Relaxed structures from a DFT study of randomly placed P atoms on Ti sites in Ti (P63/mmc); 3.1 per 100 lattice sites

They can include metastable forms, forms that only their symmetry keeps from distorting, and reference structures, such as a clean host or a free molecule. Many lattices were held, and may come from another functional. Learned potentials proposed many of the starting structures, and made any amorphous part.

A periodic cell (6 P and 186 Ti atoms), relaxed in PBEsol with the lattice free:
192
Lattice="11.5469 0.0568 9.14 -5.8144 -9.9573 9.13 5.7493 -9.9578 -9.1712" pbc="T T T"
Ti 5.876 -11.681 -5.798
Ti 4.288 -9.106 -5.763
Ti 7.217 -9.232 -5.657
P 7.193 -10.898 -3.648
Ti 4.382 -10.812 -3.566
Ti 10.092 -10.837 -3.562
Ti 2.819 -13.264 -3.469
Ti 5.757 -13.215 -3.474
Ti 4.392 -5.913 -3.452
Ti 2.914 -8.312 -3.418
Ti 5.905 -8.577 -3.282
Ti 8.534 -8.563 -3.306
Ti 5.873 -11.317 -1.359
Ti 8.492 -11.292 -1.319
Ti 2.865 -16.589 -1.163
Ti 1.416 -14.105 -1.173
Ti 7.163 -14.057 -1.163
Ti 4.293 -14.002 -1.192
Ti 2.897 -11.526 -1.183
Ti 11.41 -11.503 -1.178
Ti 12.981 -9.137 -1.18
Ti 5.829 -6.658 -1.156
Ti 8.583 -6.668 -1.159
Ti 2.891 -6.466 -1.171
P 1.395 -4.199 -1.168
Ti 4.353 -9.051 -1.087
Ti 10.008 -9.051 -1.073
Ti 1.369 -8.979 -1.108
Ti 4.309 -4.148 -1.128
P 7.178 -8.988 -0.998
Ti 7.129 -10.662 1.027
Ti -0.016 -3.495 1.049
Ti 2.728 -3.428 1.028
Ti -0.033 -18.3 1.13
Ti 1.387 -15.788 1.124
Ti 4.267 -15.7 1.106
Ti 7.152 -15.697 1.104
Ti -0.067 -13.276 1.128
Ti 2.784 -13.229 1.124
Ti 5.697 -13.163 1.071
Ti 8.599 -13.151 1.053
Ti 11.534 -13.249 1.095
Ti 4.229 -10.761 1.132
Ti 10.105 -10.775 1.149
Ti 12.996 -10.788 1.089
Ti 15.895 -10.816 1.064
Ti 1.324 -10.68 1.094
P -0.02 -8.271 1.13
Ti 8.57 -8.303 1.119
Ti 11.538 -8.272 1.148
Ti 14.429 -8.294 1.099
Ti 2.796 -8.229 1.12
Ti 1.361 -5.921 1.053
Ti 10.083 -5.804 1.125
Ti 2.85 -18.269 1.157
Ti 5.82 -8.224 1.155
Ti 4.367 -5.794 1.158
Ti 7.2 -5.652 1.194
Ti 5.75 -3.229 1.189
Ti 1.517 -0.821 1.155
Ti 1.427 -4.244 3.338
Ti 4.392 -19.138 3.356
Ti -0.02 -16.706 3.437
Ti 2.869 -16.669 3.431
Ti 5.74 -16.576 3.388
Ti 8.601 -16.577 3.392
Ti 1.387 -14.156 3.418
Ti -1.495 -14.146 3.444
Ti 4.279 -14.089 3.398
Ti 7.173 -14.053 3.385
Ti 12.952 -14.058 3.378
Ti 10.034 -14.046 3.372
Ti -0.012 -11.677 3.434
Ti 2.817 -11.573 3.405
Ti 5.729 -11.576 3.369
Ti 8.607 -11.559 3.371
Ti 11.541 -11.562 3.417
Ti 14.431 -11.57 3.365
Ti -1.384 -9.066 3.359
Ti 1.376 -9.073 3.355
Ti 4.29 -9.058 3.406
Ti 7.19 -9.098 3.429
Ti 10.078 -9.055 3.443
Ti 12.969 -9.063 3.423
Ti 0.026 -6.698 3.364
Ti 2.919 -6.559 3.434
Ti 8.621 -6.642 3.37
Ti 14.381 -6.591 3.424
Ti 11.505 -6.525 3.448
Ti -1.41 -4.145 3.407
Ti 4.363 -3.978 3.443
Ti 2.962 -1.634 3.419
P 5.76 -1.646 3.409
Ti 5.784 -6.509 3.454
Ti 10.011 -4.024 3.463
Ti 7.244 -3.936 3.462
Ti 8.563 -18.298 5.663
Ti 5.642 -18.231 5.738
Ti 1.41 -15.785 5.671
Ti 4.254 -15.795 5.702
Ti 7.147 -15.751 5.689
Ti 10.023 -15.748 5.678
Ti 12.911 -15.724 5.693
Ti -0.087 -13.304 5.726
Ti 5.705 -13.26 5.68
Ti 2.808 -13.248 5.679
Ti 8.611 -13.23 5.692
Ti 11.484 -13.248 5.668
Ti -1.512 -10.803 5.701
Ti 7.159 -10.763 5.684
Ti 1.393 -10.748 5.696
Ti 4.288 -10.742 5.692
Ti 10.059 -10.71 5.7
Ti 12.964 -10.692 5.707
Ti -2.916 -8.303 5.707
Ti -0.046 -8.293 5.7
Ti 2.835 -8.26 5.691
Ti 5.739 -8.216 5.7
Ti 8.621 -8.249 5.711
Ti 11.528 -8.199 5.719
Ti -1.475 -5.789 5.693
Ti 1.386 -5.779 5.689
Ti 4.289 -5.7 5.715
Ti 7.227 -5.651 5.683
Ti 9.94 -5.709 5.675
P 8.638 -3.26 5.684
Ti 2.732 -3.245 5.694
Ti 5.785 -3.229 5.676
Ti 7.176 -0.94 5.676
Ti -3.031 -13.362 5.764
Ti 12.951 -5.725 5.751
Ti 11.502 -3.347 5.758
Ti 10.079 -19.113 7.932
Ti 11.532 -11.606 7.945
Ti 10.064 -4.093 7.909
Ti 7.228 -4.016 7.901
Ti 8.667 -1.693 7.932
Ti 5.735 -16.554 7.994
Ti 8.624 -16.594 7.959
Ti 11.502 -16.576 7.973
Ti 1.402 -14.092 7.986
Ti 4.285 -14.086 7.968
Ti 7.193 -14.063 7.971
Ti 10.073 -14.096 7.976
Ti -2.92 -11.681 7.974
Ti -0.01 -11.595 7.984
Ti 2.847 -11.568 7.988
Ti 5.738 -11.596 7.981
Ti 8.674 -11.54 7.991
Ti -4.325 -9.139 8
Ti -1.465 -9.137 7.991
Ti 1.437 -9.1 7.991
Ti 4.316 -9.064 7.981
Ti 7.208 -9.083 7.996
Ti 10.177 -9.008 8.05
Ti -0.025 -6.58 7.966
Ti 2.846 -6.587 7.991
Ti 8.554 -6.585 7.985
Ti 5.74 -6.517 7.969
Ti 11.472 -6.493 7.995
Ti 4.299 -4 7.968
Ti 11.708 -1.712 8.013
Ti 2.879 -13.242 10.238
Ti -0.017 -8.207 10.246
Ti 8.676 -3.356 10.241
Ti 10.064 -15.754 10.286
Ti 7.184 -15.735 10.266
Ti 5.73 -13.278 10.269
Ti 8.624 -13.24 10.288
Ti -1.454 -10.866 10.278
Ti 1.314 -10.79 10.347
Ti 4.271 -10.751 10.265
Ti 7.197 -10.749 10.252
Ti 10.137 -10.659 10.274
Ti 2.832 -8.293 10.296
Ti 8.692 -8.261 10.263
Ti 5.729 -8.247 10.269
Ti 10.065 -5.922 10.299
Ti 7.16 -5.779 10.266
Ti 4.265 -5.75 10.259
Ti 5.789 -11.564 12.522
Ti 8.674 -11.558 12.549
Ti 7.239 -9.057 12.531
Ti 7.143 -14.036 12.576
Ti 2.802 -11.595 12.56
Ti 1.346 -9.183 12.595
Ti 4.302 -9.137 12.581
Ti 5.719 -6.572 12.56
Ti 8.586 -6.557 12.593
Ti 4.264 -10.92 14.83
Ti 7.155 -10.711 14.806
Ti 5.735 -8.269 14.828

A periodic cell (6 P and 186 Ti atoms), relaxed in PBEsol with the lattice free:
192
Lattice="-8.6676 9.9939 -4.589 -2.9212 4.945 13.7147 11.5282 9.9449 -0.0528" pbc="T T T"
Ti -2.903 11.683 -3.458
Ti -1.458 14.14 -3.478
Ti 2.885 16.588 -3.496
Ti -0.033 16.653 -3.48
Ti 1.412 19.086 -3.489
Ti -7.221 9.141 -3.437
Ti -5.771 11.65 -3.443
Ti -4.379 14.224 -3.433
Ti 4.159 10.609 -1.359
Ti 0.024 8.339 -1.236
P 2.694 8.419 -1.174
Ti -4.353 10.765 -1.155
Ti -1.508 10.794 -1.163
Ti 7.197 10.825 -1.178
Ti 5.682 13.191 -1.205
Ti -2.936 13.303 -1.171
Ti -0.034 13.258 -1.175
Ti 2.863 13.276 -1.186
Ti 8.66 13.285 -1.193
Ti 4.3 15.718 -1.174
Ti -1.486 15.753 -1.212
Ti 1.36 15.802 -1.201
Ti 2.837 18.25 -1.194
Ti -0.122 18.383 -1.151
Ti -4.363 5.747 -1.122
Ti -1.393 5.829 -1.131
Ti -5.795 8.269 -1.149
Ti -2.936 8.267 -1.123
Ti 1.415 10.747 -1.118
Ti -7.205 10.77 -1.143
Ti -5.779 13.237 -1.125
Ti 1.53 6.064 -0.978
Ti 4.117 8.931 0.926
Ti 1.454 8.817 1.047
Ti 0.054 1.652 1.123
Ti -2.895 6.519 1.143
Ti -1.484 9.056 1.139
Ti 7.094 9.115 1.062
Ti -0.067 11.534 1.125
Ti 8.688 11.535 1.065
Ti -8.617 11.597 1.137
Ti -2.934 11.6 1.132
Ti 2.817 11.593 1.072
Ti 5.665 11.567 1.09
Ti -5.769 11.678 1.141
Ti 7.128 13.944 1.123
Ti -7.213 14.146 1.128
Ti -1.472 14.115 1.106
Ti 1.414 14.077 1.08
Ti -4.324 14.166 1.138
Ti 2.832 16.526 1.056
Ti -2.829 16.741 1.059
Ti -0.097 16.662 1.069
P -1.486 19.139 1.069
Ti 1.44 19.053 1.078
Ti -1.469 4.081 1.157
Ti 1.518 4.214 1.152
Ti -0.004 6.559 1.231
Ti 5.687 6.681 1.203
Ti -7.152 9.1 1.188
Ti -4.402 9.128 1.178
Ti 4.392 14.05 1.182
Ti 5.766 16.688 1.155
P 2.867 6.554 1.33
Ti 2.928 8.259 3.345
Ti 4.284 10.889 3.32
Ti 7.067 15.659 3.348
Ti 1.4 15.781 3.333
Ti -2.862 18.319 3.31
Ti -0.099 18.348 3.259
Ti 0.05 3.333 3.416
Ti 4.271 5.838 3.448
Ti 1.486 5.857 3.444
Ti -3.084 8.179 3.424
P -5.789 8.29 3.422
Ti -0.137 8.278 3.448
Ti 5.812 8.473 3.429
Ti -7.152 10.715 3.438
Ti -4.424 10.695 3.429
Ti -1.55 10.724 3.43
Ti 1.402 10.728 3.357
Ti 10.157 10.814 3.355
Ti 7.193 10.859 3.379
Ti -2.928 13.24 3.42
Ti -0.052 13.23 3.382
P 5.773 13.215 3.354
Ti 8.566 13.197 3.395
Ti -8.637 13.27 3.425
Ti -5.783 13.297 3.44
Ti 2.888 13.26 3.36
Ti -1.5 15.703 3.402
Ti -4.336 15.831 3.382
Ti 4.345 15.782 3.362
Ti 2.957 18.185 3.355
Ti 1.496 20.732 3.383
Ti -1.479 5.736 3.454
Ti 4.406 14.01 5.547
Ti 1.402 9.089 5.639
Ti 4.38 9.185 5.643
Ti 5.803 11.536 5.582
Ti 7.137 13.993 5.597
Ti 1.393 14.091 5.616
Ti -0.029 16.613 5.59
Ti -2.947 16.662 5.65
Ti 5.798 16.674 5.561
Ti 1.463 19.021 5.613
Ti 4.357 19.004 5.609
Ti -1.441 19.086 5.625
Ti -4.354 19.152 5.633
Ti -0.044 21.554 5.618
Ti -1.447 4.042 5.717
Ti -2.868 6.531 5.717
Ti -0.022 6.584 5.721
Ti 2.893 6.666 5.72
Ti -4.413 9.113 5.671
Ti -1.533 9.102 5.722
Ti 8.665 11.376 5.689
Ti -8.632 11.599 5.706
Ti -2.94 11.612 5.719
Ti -0.059 11.573 5.689
Ti 2.785 11.579 5.689
Ti -5.788 11.681 5.745
Ti -10.131 14.092 5.699
Ti -1.453 14.075 5.728
Ti -7.235 14.164 5.72
Ti -4.33 14.173 5.716
Ti 2.832 16.479 5.685
Ti -5.824 16.68 5.695
Ti 7.112 10.727 7.9
Ti 4.245 10.858 7.944
Ti 5.703 13.239 7.929
Ti 8.616 13.199 7.909
Ti 2.845 13.449 7.895
Ti 1.3 15.739 7.922
Ti 7.209 15.729 7.911
Ti -1.549 15.844 7.905
Ti 4.414 15.753 7.854
Ti 2.847 18.213 7.927
Ti -2.98 18.331 7.94
Ti -0.059 18.277 7.898
Ti 1.382 20.732 7.916
Ti -1.54 20.769 7.924
Ti -0.076 23.221 7.928
Ti -1.438 5.75 8.018
Ti 1.442 5.795 8
Ti -5.766 8.287 7.989
Ti -2.896 8.294 7.997
Ti -0.021 8.267 7.989
Ti 2.867 8.338 7.961
Ti -7.24 10.748 7.992
Ti 1.341 10.735 7.973
Ti -4.343 10.778 7.995
Ti -8.683 13.258 7.988
Ti -5.79 13.288 8.014
Ti -2.878 13.305 8.018
Ti 0.074 13.261 8.021
Ti -7.26 15.788 7.994
Ti -4.402 15.833 7.972
Ti -5.854 18.356 7.969
Ti -1.435 10.821 8.052
P 1.498 14.157 10.039
Ti 5.734 11.597 10.239
Ti 2.788 11.7 10.158
Ti 4.246 14.084 10.222
Ti 7.198 14.069 10.208
Ti 2.859 16.452 10.183
Ti 5.747 16.54 10.211
Ti -0.019 16.618 10.167
Ti 1.405 19.047 10.221
Ti 4.283 19.01 10.231
Ti -1.498 19.087 10.233
Ti -2.885 6.657 10.285
Ti -0.012 6.655 10.288
Ti -4.345 9.116 10.274
Ti -1.422 9.216 10.328
Ti 1.405 9.229 10.296
Ti -8.683 11.57 10.291
Ti -5.809 11.577 10.302
Ti -2.917 11.599 10.28
Ti -7.245 14.092 10.286
Ti -4.358 14.122 10.275
Ti -1.199 14.205 10.311
Ti -2.895 16.559 10.261
Ti 0.061 11.882 10.459
Ti 2.558 13.309 12.321
Ti 4.147 10.874 12.539
Ti 5.681 13.28 12.524
Ti 7.197 15.744 12.498
Ti -1.456 5.774 12.562
Ti -2.885 8.339 12.583
Ti -0.024 8.277 12.567
Ti 1.23 10.994 12.771

A periodic cell (6 P and 186 Ti atoms), relaxed in PBEsol with the lattice free:
192
Lattice="1.4303 -2.5145 13.7186 -12.9719 -7.4666 0.0244 7.2299 -12.4699 -4.5625" pbc="T T T"
Ti 4.385 -10.77 -3.453
Ti -5.753 -18.318 -3.39
Ti -2.875 -18.323 -3.378
Ti -4.286 -15.812 -3.423
Ti -1.399 -15.837 -3.376
Ti 1.435 -15.817 -3.41
Ti 0.097 -13.324 -3.385
Ti 2.973 -13.317 -3.325
Ti 5.729 -13.317 -3.333
Ti -1.431 -14.112 -1.153
Ti 1.383 -9.123 -1.155
Ti -2.853 -6.701 -1.166
Ti 0.065 -6.605 -1.185
Ti -4.364 -19.135 -1.088
Ti -5.681 -16.606 -1.142
Ti -2.81 -16.622 -1.095
Ti 1.644 -14.213 -1.078
Ti -7.177 -14.133 -1.075
Ti -4.269 -14.144 -1.129
P 4.337 -14.115 -1.101
Ti -2.871 -11.68 -1.149
Ti 0.094 -11.674 -1.117
Ti 3.013 -11.683 -1.095
Ti 5.7 -11.658 -1.112
Ti -8.613 -11.628 -1.113
Ti -5.686 -11.581 -1.054
Ti 4.338 -9.245 -1.084
Ti -7.161 -9.094 -1.064
Ti -1.491 -9.106 -1.134
Ti 2.93 -6.677 -1.13
Ti 1.489 -4.179 -1.144
Ti 0.13 -16.535 -1.037
Ti -4.269 -9.081 -1.036
P -2.805 -8.246 0.978
P 1.541 -15.746 1.147
Ti 0.123 -13.425 1.119
Ti 5.703 -13.285 1.149
Ti -1.403 -10.775 1.094
Ti 1.567 -10.817 1.115
P 4.333 -10.836 1.129
Ti 2.912 -8.427 1.141
Ti -0.082 -8.303 1.133
Ti -4.27 -5.855 1.071
Ti 1.451 -5.874 1.148
Ti -5.842 -18.281 1.172
Ti -2.891 -18.279 1.18
Ti -7.199 -15.903 1.182
Ti -4.287 -15.78 1.182
Ti -1.35 -15.767 1.182
Ti -8.624 -13.332 1.179
Ti -5.682 -13.262 1.191
Ti 2.994 -13.277 1.182
Ti -2.828 -13.237 1.176
Ti -10.064 -10.833 1.177
Ti -7.19 -10.814 1.163
Ti -11.552 -8.322 1.189
Ti -8.568 -8.3 1.217
Ti -1.488 -5.899 1.165
Ti -7.184 -5.834 1.203
Ti 0.039 -3.404 1.152
Ti -2.879 -3.23 1.238
Ti -4.112 -10.571 1.31
Ti -5.473 -8.322 1.327
Ti 5.674 -11.582 3.335
Ti -1.759 -9.144 3.26
Ti -3.081 -6.881 3.27
Ti -1.36 -19.046 3.416
Ti 0.144 -16.526 3.363
Ti 2.9 -16.538 3.392
Ti -7.207 -14.153 3.437
Ti 1.507 -14.137 3.37
Ti -5.754 -11.553 3.447
Ti -0.016 -11.625 3.385
Ti 2.908 -11.581 3.366
Ti 4.291 -9.205 3.376
Ti 1.293 -9.136 3.406
Ti 2.858 -6.686 3.408
Ti -0.061 -6.63 3.439
Ti -4.335 -4.174 3.409
Ti 1.413 -4.16 3.439
Ti -1.538 -4.111 3.436
Ti -4.315 -19.174 3.493
Ti -5.701 -16.64 3.488
Ti -2.819 -16.635 3.462
Ti -4.303 -14.117 3.465
Ti -1.458 -14.079 3.458
Ti 4.464 -14.135 3.526
Ti 7.27 -14.057 3.485
Ti -8.656 -11.649 3.457
Ti -2.955 -11.576 3.543
Ti -10.11 -9.152 3.466
Ti -7.139 -9.198 3.483
Ti -5.771 -6.759 3.491
Ti -8.645 -6.631 3.483
Ti -0.162 -1.708 3.471
P -4.439 -9.193 3.619
Ti -2.996 -8.35 5.634
P -4.314 -20.773 5.74
Ti -5.723 -18.381 5.738
Ti -0.004 -18.264 5.733
Ti -7.213 -15.815 5.724
Ti -4.297 -15.812 5.746
Ti -1.401 -15.822 5.726
Ti 1.486 -15.792 5.704
Ti -8.691 -13.328 5.747
Ti -5.76 -13.288 5.726
Ti 0.04 -13.317 5.697
Ti 2.923 -13.301 5.693
Ti -1.389 -10.826 5.724
Ti 1.461 -10.847 5.698
Ti 4.353 -10.844 5.684
Ti -4.393 -10.748 5.749
Ti 2.846 -8.352 5.665
Ti -11.588 -8.327 5.727
Ti -8.66 -8.32 5.743
Ti -0.121 -8.338 5.662
Ti 1.409 -5.869 5.698
Ti -1.564 -5.793 5.667
Ti -7.151 -5.74 5.723
Ti -4.406 -5.641 5.717
Ti -2.958 -3.176 5.675
Ti -2.919 -18.392 5.753
Ti 4.383 -15.807 5.753
Ti -2.884 -13.3 5.762
Ti 5.917 -13.271 5.759
Ti -7.287 -10.869 5.791
Ti -10.116 -10.818 5.757
Ti -5.764 -8.32 5.758
Ti -0.004 -3.37 5.767
Ti -2.931 -6.642 7.949
Ti -4.359 -19.214 7.985
Ti -5.748 -16.654 8.022
Ti -2.888 -16.663 8.009
Ti 0.061 -16.626 8.02
Ti 2.932 -16.615 8.028
Ti 7.31 -14.161 7.979
Ti -7.215 -14.118 8.017
Ti -4.338 -14.145 8.043
Ti -1.432 -14.131 8.015
Ti 1.466 -14.138 7.997
Ti 4.366 -14.146 8.026
Ti -0.01 -11.663 8.016
Ti -2.923 -11.644 8.035
Ti 2.885 -11.644 7.996
Ti 5.729 -11.592 8.029
Ti -4.359 -9.158 8.041
Ti 1.386 -9.153 7.955
Ti 4.287 -9.15 7.965
Ti -7.269 -9.145 8.043
Ti -1.498 -9.139 7.97
Ti -5.762 -6.654 8.048
Ti -0.055 -6.661 7.964
Ti 2.845 -6.688 7.995
Ti -1.477 -4.16 7.997
Ti 1.43 -4.233 7.998
Ti -1.385 -19.097 8.058
Ti -8.714 -11.62 8.074
Ti -5.795 -11.649 8.055
Ti -10.188 -9.102 8.067
Ti -5.739 -18.276 10.345
Ti -7.191 -15.802 10.302
Ti -1.421 -15.835 10.272
Ti -8.655 -13.292 10.32
Ti -5.747 -13.304 10.343
Ti -2.863 -13.296 10.349
Ti 0.055 -13.346 10.316
Ti 2.951 -13.335 10.301
Ti -1.452 -10.832 10.279
Ti 1.43 -10.82 10.277
Ti 4.333 -10.806 10.315
Ti -10.165 -10.737 10.344
Ti -8.764 -8.277 10.289
Ti -5.816 -8.309 10.311
Ti -2.903 -8.295 10.277
Ti 0.002 -8.321 10.266
Ti 2.903 -8.337 10.268
Ti -4.313 -5.803 10.293
Ti -1.426 -5.827 10.307
Ti 1.423 -5.84 10.304
Ti 0.058 -3.255 10.282
Ti -4.3 -15.795 10.354
Ti -7.225 -10.799 10.352
Ti -4.315 -10.815 10.354
Ti -10.157 -9.087 12.547
Ti -8.654 -11.631 12.642
Ti -7.274 -9.123 12.601
Ti -4.402 -9.129 12.594
Ti -0.027 -6.722 12.618
Ti -5.769 -6.646 12.6
Ti -2.867 -6.649 12.59
Ti 1.416 -4.231 12.637
Ti -1.406 -4.146 12.604
